Relaxed structures from a DFT study of Zn on Si's site in Si2N2O (Cmc21)

They can include metastable forms, forms that only their symmetry keeps from distorting, and reference structures, such as a clean host or a free molecule. Many lattices were held, and may come from another functional. Learned potentials proposed many of the starting structures, and made any amorphous part.

A supercell with the defect (64 N, 32 O, 63 Si and 1 Zn atoms, charge +1, net moment 1 μB), relaxed in HSE06:
160
Lattice="4.4423 8.2515 -9.7118 -4.4423 -8.2515 -9.7118 -13.327 -2.7505 0" pbc="T T T"
N -1.957 -0.678 -18.662
Si -11.772 -3.579 -17.009
Si -10.458 -0.828 -17.012
Si -7.317 -0.849 -16.996
Si -1.579 -0.821 -16.988
O -8.89 -1.156 -16.752
O -13.338 -3.905 -16.742
N -11.39 -2.066 -16.263
N -6.389 -2.084 -16.242
N -2.501 -2.06 -16.229
N -6.939 0.663 -16.239
N -1.939 0.689 -16.234
Si -10.446 -4.693 -14.611
Si -7.311 -4.674 -14.569
Si -11.754 -1.93 -14.597
Si -6.014 -1.932 -14.572
Si -2.873 -1.908 -14.555
Si -7.311 0.818 -14.567
Si -1.566 0.837 -14.56
Si -10.453 0.85 -14.605
O -8.886 -4.351 -14.331
O -4.447 -1.595 -14.32
O -8.883 1.152 -14.328
O 0.012 1.153 -14.31
N -11.409 -3.472 -13.885
N -10.814 -0.672 -13.858
N -10.828 -6.19 -13.83
N -6.385 -3.437 -13.811
N -2.5 -3.413 -13.794
N -6.946 -0.693 -13.815
N -1.946 -0.669 -13.803
N -6.389 2.057 -13.807
N -2.485 2.079 -13.809
Si -10.452 -6.357 -12.167
Si -11.768 -3.649 -12.23
Si -10.393 -0.77 -12.214
Si 1.562 4.682 -12.158
Si -7.306 -6.331 -12.141
Si -6.006 -3.588 -12.142
Si -2.867 -3.572 -12.125
Si -7.28 -0.839 -12.14
Si -1.595 -0.8 -12.125
Si -6.01 1.921 -12.14
Si -2.871 1.934 -12.139
Si -1.576 4.665 -12.136
O -8.884 -6.64 -11.893
O -4.437 -3.903 -11.887
O -13.327 -3.838 -11.891
O -8.867 -1.151 -11.874
O -4.442 1.616 -11.909
O 0.001 4.339 -11.906
N -11.301 -2.104 -11.55
N -15.267 -7.569 -11.385
N -11.379 -7.58 -11.392
N -10.84 -4.832 -11.398
N -6.931 -4.826 -11.382
N -6.384 -2.085 -11.382
N -2.487 -2.065 -11.379
N -10.82 0.686 -11.397
N -6.905 0.662 -11.389
N -1.972 0.693 -11.371
N -6.412 3.419 -11.386
N -2.509 3.438 -11.378
N 1.944 6.176 -11.382
Si -16.212 -10.171 -9.716
Si -11.762 -7.462 -9.72
Si -14.899 -7.423 -9.714
Si -6.022 -7.423 -9.711
Si -10.409 -4.765 -9.736
Si -7.289 -4.675 -9.711
Zn -11.912 -1.87 -9.739
Si -6.007 -1.93 -9.713
Si -2.867 -1.914 -9.712
Si -7.249 0.832 -9.722
Si -10.389 0.929 -9.743
Si -1.669 0.896 -9.677
Si -6.026 3.6 -9.72
Si -2.931 3.594 -9.712
Si -1.582 6.303 -9.711
Si 1.56 6.342 -9.713
O -13.322 -7.105 -9.471
O -4.455 -7.086 -9.475
O -8.879 -4.341 -9.485
O -4.442 -1.606 -9.472
O -8.823 1.201 -9.52
O -4.481 4.031 -9.512
O -0.01 6.633 -9.462
O -0.237 1.45 -9.284
N -11.391 -8.957 -8.958
N -15.275 -8.935 -8.968
N -10.82 -6.227 -8.959
N -6.946 -6.181 -8.953
N -6.39 -3.429 -8.95
N -2.489 -3.424 -8.965
N -6.93 -0.681 -8.961
N -1.967 -0.663 -8.964
N -6.331 2.068 -8.965
N -2.735 2.059 -8.965
N -6.986 4.814 -8.969
N -1.953 4.798 -8.956
N -11.327 -3.548 -8.896
N -10.714 -0.564 -8.882
N 1.966 4.831 -8.945
Si -10.454 -6.353 -7.268
Si -7.306 -6.324 -7.276
Si -6.007 -3.579 -7.28
Si -2.864 -3.568 -7.298
Si -7.288 -0.83 -7.288
Si -1.583 -0.806 -7.304
Si -6.018 1.918 -7.282
Si -2.925 1.922 -7.271
Si -1.574 4.656 -7.289
Si 1.574 4.686 -7.264
Si -11.743 -3.602 -7.203
Si -10.423 -0.8 -7.183
O -13.321 -3.891 -7.093
O -8.866 -1.184 -7.061
O -8.88 -6.651 -7.042
O -4.434 -3.896 -7.046
O 0.006 4.352 -7.049
O -4.476 1.584 -6.92
N -15.264 -7.562 -6.555
N -6.392 3.431 -6.56
N -10.828 -4.849 -6.493
N -6.938 -4.814 -6.526
N -11.356 -2.073 -6.513
N -6.375 -2.067 -6.529
N -2.48 -2.064 -6.536
N -10.833 0.699 -6.483
N -6.973 0.686 -6.54
N -1.963 0.687 -6.534
N -2.501 3.425 -6.527
Si -7.304 -4.668 -4.851
Si -6.007 -1.924 -4.854
Si -2.866 -1.913 -4.869
Si -7.321 0.819 -4.861
Si -1.581 0.831 -4.866
Si -10.446 -4.687 -4.825
Si -11.757 -1.922 -4.832
Si -10.464 0.846 -4.811
O -8.878 -4.352 -4.601
O -4.437 -1.596 -4.616
O -0.003 1.146 -4.631
O -8.887 1.15 -4.587
N -11.382 -3.437 -4.096
N -6.383 -3.428 -4.099
N -2.494 -3.426 -4.114
N -10.834 -0.678 -4.089
N -6.94 -0.685 -4.106
N -1.947 -0.676 -4.104
N -2.495 2.071 -4.098
Si -11.765 -3.583 -2.423
Si -10.457 -0.833 -2.416
Si -7.313 -0.842 -2.434
Si -1.579 -0.827 -2.432
O -13.337 -3.901 -2.188
O -8.884 -1.155 -2.185
N -11.389 -2.073 -1.674
N -6.384 -2.075 -1.674
N -1.958 0.674 -1.669
